Relaxed structures from a DFT study of the asymmetric 46.4° grain boundary (12 -11 5)/(16 -3 -5) (Σ29) in fluorite CoSi2

They can include metastable forms and reference structures, such as a clean host or a free molecule. Learned potentials proposed many of the starting structures, and made any amorphous part.

A form of the boundary (199 Co and 398 Si atoms), relaxed in r2SCAN:
597
Lattice="15.4973 0 -0.0098 3.6464 15.5241 -0.0096 -0.4899 2.9508 31.2951" pbc="T T T"
Si 0.914 3.903 0.033
Co 9.572 7.762 0
Co 12.778 9.764 0.125
Si 5.911 13.631 0.108
Si 4.078 5.88 0.168
Si 5.489 0.064 0.347
Si 7.284 7.836 0.293
Si 8.666 2.053 0.431
Co 15.954 11.705 0.351
Co 3.633 13.693 0.429
Si 10.493 9.826 0.476
Co 3.206 0.157 0.583
Si 13.671 11.828 0.633
Si 11.868 4.048 0.684
Co 6.393 2.122 0.792
Si 15.064 6.03 0.796
Si 16.859 13.778 0.803
Si 0.928 0.223 0.918
Co 9.577 4.113 0.915
Si 2.735 8.003 0.91
Si 4.104 2.228 1.054
Co 12.786 6.106 1.125
Si 5.908 9.977 1.054
Si 7.298 4.185 1.246
Co 15.976 8.091 1.307
Si 9.126 11.97 1.253
Si 10.494 6.17 1.38
Co 3.635 10.053 1.407
Si 12.305 13.961 1.388
Si 13.689 8.176 1.516
Co 6.83 12.04 1.476
Si 11.863 0.4 1.593
Co 9.573 0.476 1.838
Si 15.075 2.388 1.753
Si 2.728 4.403 1.844
Si 16.855 10.161 1.789
Si 4.548 12.124 1.831
Co 10.05 14.005 1.799
Si 5.905 6.326 2.043
Si 7.759 14.097 1.964
Co 12.791 2.458 2.078
Si 7.294 0.564 2.224
Si 9.123 8.315 2.175
Si 10.498 2.528 2.302
Co 15.955 4.476 2.252
Si 12.314 10.358 2.297
Co 3.609 6.471 2.393
Co 6.807 8.398 2.47
Si 15.501 12.298 2.53
Si 13.672 4.536 2.556
Si 18.694 14.263 2.611
Co 10.05 10.399 2.677
Si 2.775 0.732 2.755
Si 16.825 6.541 2.775
Co 13.192 12.427 2.832
Si 4.526 8.522 2.867
Si 7.767 10.452 2.85
Si 5.934 2.68 2.96
Co 16.427 14.349 3.016
Co 0.521 0.765 3.119
Si 9.131 4.644 3.088
Co 3.641 2.817 3.228
Si 12.351 6.689 3.287
Si 10.931 12.451 3.251
Si 14.135 14.469 3.31
Si 13.729 0.878 3.441
Co 6.856 4.724 3.451
Si 15.519 8.658 3.503
Si 1.367 2.868 3.599
Co 10.07 6.697 3.569
Si 3.177 10.643 3.573
Si 6.405 12.62 3.611
Si 4.572 4.86 3.728
Co 13.246 8.793 3.662
Si 7.781 6.795 3.81
Si 9.1 1.021 3.992
Si 10.936 8.763 3.996
Co 16.426 10.747 4.036
Co 4.119 12.712 4.029
Si 9.653 14.569 3.982
Co 7.342 14.657 4.149
Si 12.358 3.004 4.238
Si 14.149 10.882 4.191
Si 15.475 5.011 4.442
Si 17.333 12.807 4.449
Co 6.861 1.106 4.472
Co 10.039 3.029 4.478
Si 5.065 14.7 4.521
Si 4.59 1.251 4.582
Si 3.119 7.041 4.554
Si 6.439 8.99 4.601
Co 13.177 5.106 4.792
Si 7.72 3.164 4.873
Si 9.673 10.865 4.893
Si 10.863 5.085 4.996
Co 7.367 11.053 5.001
Si 12.727 13.054 4.995
Co 16.329 7.103 5.098
Si 14.022 7.256 5.227
Co 4.023 9.16 5.189
Si 16.018 14.93 5.156
Si 0.142 1.234 5.269
Si 5.081 11.124 5.258
Si 3.181 3.371 5.381
Si 17.194 9.173 5.475
Si 8.251 13.07 5.454
Co 13.683 15.113 5.516
Si 6.463 5.293 5.609
Co 13.424 1.42 5.675
Si 9.562 7.142 5.736
Si 12.729 9.486 5.684
Co 10.455 12.98 5.68
Co 0.88 3.319 5.827
Si 11.023 1.593 5.922
Co 4.143 5.459 5.899
Co 7.367 7.366 5.973
Si 11.394 15.097 5.962
Si 14.168 3.542 6.072
Si 5.111 7.463 6.096
Si 1.841 5.365 6.164
Co 10.595 9.124 6.25
Si 16.014 11.347 6.234
Si 3.705 13.077 6.208
Si 6.945 15.315 6.182
Co 13.678 11.536 6.401
Si 8.296 9.451 6.473
Si 9.439 3.45 6.555
Si 6.467 1.706 6.674
Co 4.146 1.803 6.744
Si 12.531 5.808 6.776
Si 11.398 11.252 6.841
Co 16.952 13.407 6.767
Si 14.608 13.579 6.837
Co 4.83 15.037 6.919
Si 6.73 11.709 6.996
Si 18.1 15.344 7.04
Si 1.834 1.772 7.062
Si 4.967 3.811 7.096
Co 7.288 3.786 7.316
Co 10.314 5.348 7.279
Co 12.918 7.975 7.279
Si 3.371 9.133 7.337
Si 16.286 7.475 7.421
Si 14.426 9.754 7.38
Co 4.47 11.144 7.506
Si 13.159 15.926 7.626
Si 12.629 1.446 7.721
Si 8.013 5.984 7.809
Co 14.837 2.135 7.926
Si 10.823 7.393 7.907
Si 6.666 8.11 7.909
Si 8.651 15.584 7.947
Co 16.621 9.716 7.984
Si 10.165 13.495 7.972
Co 10.787 2.637 8.218
Si 4.476 6.603 8.169
Si 17.727 11.749 8.247
Si 6.531 14.232 8.277
Co 10.902 15.701 8.325
Si 14.227 6.278 8.428
Co 7.273 10.157 8.434
Si 16.053 14.695 8.38
Si 2.181 5.574 8.484
Si 13.374 12.393 8.483
Co 10.91 9.452 8.599
Si 4.312 13.228 8.603
Co 3.045 0.99 8.804
Si 15.365 4.147 8.915
Si 11.684 4.706 8.927
Si 9.095 3.941 8.99
Si 6.013 4.588 9.038
Co 2.695 7.758 9
Co 14.685 8.388 9.032
Si 7.765 12.284 9.088
Si 3.666 3.159 9.232
Co 14.018 14.531 9.231
Si 11.301 11.397 9.341
Si 7.222 2.319 9.358
Si 13.17 2.811 9.549
Si 5.555 11.059 9.531
Co 17.77 13.809 9.469
Co 9.839 6.009 9.62
Co 6.34 6.693 9.55
Si 14.978 10.551 9.647
Si 1.197 1.986 9.687
Si 3.353 9.827 9.711
Si 9.098 10.179 9.748
Co 11.757 13.605 9.77
Si 12.735 9.253 9.932
Si 10.903 1.253 9.976
Si 18.198 16.118 10.094
Si 4.915 1.119 10.166
Co 1.801 4.191 10.168
Co 13.545 4.931 10.162
Co 9.593 12.458 10.237
Co 5.942 13.186 10.155
Si 16.488 8.512 10.325
Si 6.814 8.872 10.27
Si 12.28 15.8 10.264
Si 10.422 8.104 10.417
Co 17.003 10.838 10.465
Si 4.497 7.626 10.604
Co 13.213 11.56 10.561
Co 5.486 3.205 10.675
Si 6.298 15.377 10.693
Co 9.121 2.462 10.757
Si 14.067 7.109 10.811
Si 15.938 14.808 10.757
Si 9.957 14.558 10.949
Si 2.247 6.357 10.964
Si 8.159 6.795 10.963
Si 4.035 14.081 11.053
Si 11.707 5.943 11.155
Co 12.745 1.452 11.289
Co 4.968 9.766 11.268
Si 13.7 13.65 11.33
Si 5.903 5.404 11.425
Si 15.481 5.031 11.476
Si 17.336 12.821 11.521
Si 7.767 13.236 11.487
Si 9.505 4.647 11.56
Co 8.641 8.951 11.604
Co 4.429 16.28 11.591
Si 3.606 4.144 11.735
Co 12.253 8.06 11.808
Si 11.372 12.365 11.767
Si 13.165 3.656 12.015
Si 15.091 11.528 11.963
Si 5.437 11.92 11.968
Co 8.192 15.422 11.994
Si 7.313 3.305 12.078
Co 15.959 7.224 12.115
Si 1.337 2.925 12.184
Si 9.104 11.127 12.164
Co 11.831 14.593 12.201
Si 3.135 10.699 12.27
Si 10.894 2.446 12.358
Co 4.045 6.309 12.389
Si 12.751 10.228 12.433
Si 4.986 2.063 12.626
Co 15.522 13.665 12.636
Si 16.424 9.403 12.693
Si 6.802 9.802 12.696
Si 8.652 1.232 12.824
Si 14.523 1.604 12.774
Co 7.731 5.465 12.771
Co 3.599 12.852 12.938
Co 11.332 4.618 12.994
Si 10.477 8.963 12.954
Si 4.511 8.479 13.101
Si 6.302 16.296 13.061
Si 14.104 8.082 13.217
Co 15.022 3.78 13.338
Co 7.286 11.968 13.298
Si 15.929 15.854 13.261
Si 8.152 7.644 13.432
Si 10.021 15.438 13.409
Si 2.265 7.235 13.532
Si 4.069 15.028 13.541
Co 3.139 2.933 13.644
Co 10.942 11.134 13.556
Si 11.808 6.79 13.686
Si 13.652 14.594 13.692
Co 14.622 10.26 13.784
Si 5.876 6.357 13.853
Si 7.723 14.166 13.887
Co 6.841 2.081 13.97
Si 15.472 5.951 13.979
Co 2.688 9.43 14.124
Si 17.308 13.735 14.067
Si 9.55 5.524 14.161
Si 11.385 13.329 14.164
Si 3.615 5.086 14.304
Co 14.083 16.764 14.283
Si 13.173 4.66 14.443
Si 5.438 12.878 14.356
Co 6.307 8.521 14.52
Si 15.029 12.431 14.504
Si 7.257 4.236 14.637
Si 9.126 12.022 14.661
Co 17.743 15.896 14.663
Si 1.337 3.823 14.755
Co 10 7.696 14.795
Si 3.166 11.581 14.817
Si 10.908 3.396 14.924
Si 12.792 11.17 14.913
Co 5.899 15.047 14.95
Si 4.978 2.941 15.085
Co 13.649 6.833 15.072
Si 6.786 10.699 15.146
Si 14.559 2.546 15.242
Si 16.386 10.291 15.285
Co 9.556 14.191 15.263
Si 8.629 2.097 15.418
Co 1.796 5.997 15.388
Si 10.463 9.869 15.42
Si 2.729 1.689 15.566
Si 4.494 9.444 15.604
Co 13.208 13.352 15.557
Co 5.426 5.109 15.739
Si 14.14 9.016 15.692
Si 15.905 16.771 15.73
Si 8.171 8.591 15.877
Co 16.838 12.463 15.908
Si 10.005 16.363 15.878
Co 9.078 4.269 16.033
Si 2.248 8.169 16.011
Si 11.848 7.761 16.15
Si 4.075 15.914 16.054
Co 4.985 11.627 16.224
Si 13.656 15.519 16.211
Co 12.735 3.413 16.346
Si 5.842 7.29 16.383
Si 7.726 15.064 16.372
Si 15.468 6.879 16.479
Co 8.634 10.764 16.502
Si 17.297 14.637 16.541
Co 0.891 2.564 16.633
Si 9.508 6.438 16.635
Si 11.377 14.224 16.659
Si 3.605 6.029 16.792
Co 12.327 9.939 16.776
Si 13.196 5.582 16.94
Si 5.461 13.8 16.853
Co 4.551 1.696 17.013
Si 15.019 13.374 16.992
Si 7.249 5.131 17.132
Si 9.084 12.936 17.135
Si 1.326 4.725 17.229
Co 15.946 9.03 17.172
Si 3.162 12.509 17.317
Co 11.793 16.379 17.326
Si 10.911 4.294 17.409
Si 12.758 12.103 17.444
Co 4.012 8.2 17.512
Si 4.982 3.866 17.604
Si 6.826 11.67 17.61
Co 7.692 7.326 17.74
Co 15.495 15.527 17.653
Si 14.565 3.432 17.755
Si 16.369 11.225 17.764
Si 8.613 3.022 17.888
Si 10.482 10.816 17.864
Si 2.705 2.606 18.036
Co 11.348 6.492 17.998
Co 3.612 14.68 17.958
Si 4.53 10.378 18.079
Si 12.332 2.164 18.235
Si 14.123 9.981 18.195
Si 8.157 9.497 18.342
Co 7.301 13.843 18.303
Co 15.035 5.608 18.358
Co 10.903 12.995 18.525
Si 4.111 16.856 18.522
Si 9.982 17.228 18.472
Si 11.832 8.658 18.6
Si 2.21 9.057 18.603
Co 3.112 4.796 18.66
Si 13.648 16.397 18.67
Si 5.883 8.232 18.863
Co 14.589 12.151 18.907
Si 7.74 16.014 18.939
Si 15.499 7.761 19.026
Co 6.803 3.867 19.095
Si 9.53 7.333 19.132
Si 17.297 15.535 19.112
Co 2.675 11.236 19.181
Si 11.321 15.155 19.218
Co 10.442 3.038 19.302
Si 13.197 6.54 19.328
Si 3.543 6.933 19.333
Si 5.469 14.804 19.281
Si 7.262 6.095 19.529
Co 6.381 10.4 19.488
Si 15.028 14.316 19.561
Co 14.205 2.18 19.705
Co 9.993 9.509 19.692
Si 9.129 13.813 19.736
Si 10.867 5.224 19.809
Si 1.298 5.639 19.775
Si 3.153 13.429 19.82
Si 12.731 13.056 19.871
Si 4.934 4.81 19.967
Co 13.666 8.694 20.029
Co 5.889 17.008 20.007
Si 6.927 12.517 20.141
Si 14.599 4.379 20.243
Si 8.677 3.902 20.347
Si 10.475 11.665 20.333
Si 16.387 12.104 20.332
Si 2.696 3.652 20.539
Si 4.567 11.351 20.485
Co 9.513 15.998 20.539
Si 12.336 3.084 20.603
Co 13.148 15.255 20.621
Co 5.421 6.901 20.735
Si 14.137 10.834 20.692
Co 1.631 7.622 20.832
Si 8.212 10.356 20.879
Si 6.354 2.66 21.032
Si 11.82 9.588 21.026
Si 2.146 9.948 20.971
Co 12.692 5.274 21.141
Co 9.041 6.002 21.059
Co 5.089 13.529 21.134
Co 16.833 14.269 21.128
Si 13.719 17.341 21.13
Si 0.436 2.342 21.202
Si 7.731 17.207 21.321
Si 5.899 9.207 21.364
Co 6.877 4.856 21.526
Si 9.536 8.281 21.548
Si 3.656 7.909 21.649
Si 15.281 8.633 21.586
Si 17.437 16.475 21.609
Co 12.294 11.767 21.746
Co 8.795 12.451 21.676
Si 5.464 15.649 21.747
Co 0.864 4.651 21.827
Si 13.079 7.401 21.765
Si 11.412 16.141 21.938
Si 7.333 7.063 21.955
Co 4.616 3.929 22.065
Si 14.968 15.302 22.064
Si 10.869 6.176 22.208
Co 3.949 10.072 22.264
Co 15.939 10.702 22.296
Si 12.621 13.872 22.258
Si 9.539 14.519 22.306
Si 6.95 13.754 22.369
Si 3.269 14.313 22.381
Co 15.589 17.47 22.492
Si 14.322 5.232 22.693
Co 7.724 9.008 22.697
Si 5.26 6.067 22.813
Si 16.453 12.886 22.812
Si 2.581 3.765 22.916
Co 11.361 8.303 22.862
Si 4.407 12.182 22.868
Co 7.732 2.759 22.971
Si 12.103 4.228 23.019
Si 0.907 6.711 23.049
Si 14.158 11.857 23.127
Co 7.847 15.823 23.078
Si 9.983 2.876 23.349
Si 8.469 4.965 23.324
Co 2.013 8.744 23.312
Si 11.968 10.35 23.388
Si 7.811 11.067 23.389
Co 3.797 16.325 23.37
Si 10.621 12.476 23.487
Si 6.005 17.014 23.575
Si 5.475 2.534 23.67
Co 14.164 7.316 23.79
Si 4.208 8.706 23.916
Si 2.348 10.986 23.875
Si 15.263 9.327 23.959
Co 5.716 10.485 24.017
Co 8.32 13.112 24.017
Co 11.346 14.674 23.981
Si 13.667 14.649 24.2
Si 16.8 16.688 24.235
Si 0.534 3.116 24.256
Si 11.904 6.751 24.3
Co 13.804 3.423 24.377
Si 4.026 4.882 24.459
Co 1.682 5.053 24.53
Si 7.236 7.208 24.455
Si 6.103 12.652 24.52
Co 14.488 16.657 24.552
Si 12.167 16.754 24.622
Si 9.195 15.011 24.742
Si 10.338 9.01 24.823
Co 4.956 6.924 24.895
Co 8.038 9.336 25.046
Si 11.689 3.145 25.114
Si 14.929 5.383 25.088
Si 2.62 7.113 25.062
Si 16.793 13.095 25.132
Si 13.523 10.997 25.2
Si 4.466 14.918 25.224
Si 7.24 3.363 25.334
Co 11.267 11.094 25.324
Co 14.491 13.001 25.397
Si 7.611 16.867 25.374
Co 17.754 15.141 25.47
Co 8.179 5.48 25.616
Si 5.905 8.974 25.613
Si 9.072 11.318 25.56
Co 5.21 17.04 25.621
Si 12.171 13.167 25.687
Co 4.951 3.347 25.781
Si 10.383 5.391 25.842
Si 1.44 9.287 25.821
Si 15.452 15.089 25.915
Si 13.553 7.336 26.038
Si 18.492 17.226 26.028
Si 2.616 3.53 26.141
Co 14.611 9.3 26.107
Si 4.612 11.204 26.069
Co 2.305 11.357 26.198
Si 5.907 5.406 26.301
Co 11.267 7.407 26.295
Si 7.771 13.375 26.301
Si 8.961 7.595 26.403
Si 10.914 15.296 26.423
Co 5.457 13.354 26.504
Si 12.195 9.47 26.695
Si 15.515 11.419 26.742
Si 14.044 17.209 26.714
Si 13.569 3.761 26.775
Si 1.301 5.653 26.847
Co 8.595 15.432 26.818
Co 11.773 17.354 26.825
Si 3.159 13.449 26.855
Co 11.292 3.803 27.148
Si 4.485 7.578 27.105
Si 6.276 15.456 27.059
Si 8.981 3.891 27.314
Co 14.515 5.748 27.267
Co 2.208 7.714 27.26
Si 7.698 9.697 27.3
Si 9.534 17.439 27.304
Si 10.853 11.665 27.486
Co 5.388 9.667 27.634
Si 14.062 13.6 27.568
Si 12.229 5.84 27.685
Si 15.457 7.817 27.723
Co 8.564 11.764 27.727
Si 17.267 15.592 27.697
Si 3.115 9.803 27.793
Co 11.778 13.736 27.845
Si 4.905 17.582 27.855
Si 4.499 3.991 27.986
Si 7.703 6.009 28.045
Si 6.283 11.771 28.01
Co 14.993 15.643 28.068
Si 9.503 13.816 28.208
Co 18.113 17.695 28.177
Co 2.207 4.111 28.28
Si 12.7 15.78 28.336
Si 10.867 8.008 28.446
Si 14.108 9.939 28.429
Co 5.442 6.033 28.464
Si 1.809 11.919 28.521
Si 15.859 17.728 28.542
Co 8.584 8.061 28.619
Si -0.06 4.197 28.686
Si 4.962 13.924 28.741
Si 3.133 6.162 28.766
Co 11.827 10.062 28.826
Co 15.025 11.989 28.903
Si 6.32 8.102 28.999
Co 2.679 13.984 29.045
Si 8.136 15.932 28.994
Si 9.511 10.145 29.121
Si 11.34 17.896 29.072
Co 5.843 16.003 29.218
Si 10.875 4.363 29.333
Si 12.729 12.135 29.253
Co 8.584 4.455 29.497
Si 14.086 6.337 29.465
Si 1.779 8.299 29.507
Si 15.906 14.057 29.452
Si 3.559 16.072 29.543
Co 9.061 17.984 29.458
Si 6.771 18.06 29.704
Co 11.804 6.42 29.82
Si 4.945 10.284 29.78
Si 6.329 4.499 29.908
Co 14.999 8.407 29.889
Si 8.14 12.29 29.916
Si 9.508 6.491 30.043
Co 2.658 10.369 29.989
Si 11.336 14.275 30.05
Si 12.726 8.483 30.242
Co 5.848 12.354 30.171
Si 14.53 16.232 30.242
Si 15.899 10.458 30.386
Co 9.057 14.347 30.381
Si 17.706 18.238 30.378
Si 1.775 4.682 30.493
Si 3.57 12.43 30.5
Co 12.241 16.338 30.505
Si 6.766 14.412 30.612
Si 4.963 6.632 30.663
Co 15.428 18.304 30.713
Si 8.141 8.634 30.82
Co 15.001 4.767 30.867
Co 2.68 6.755 30.945
Si 9.968 16.407 30.865
Si 13.145 18.397 30.95
Si 11.35 10.625 31.003
Si 14.556 12.58 31.128
Si 12.723 4.829 31.188
Co 5.856 8.697 31.171
Si 17.72 14.557 31.263
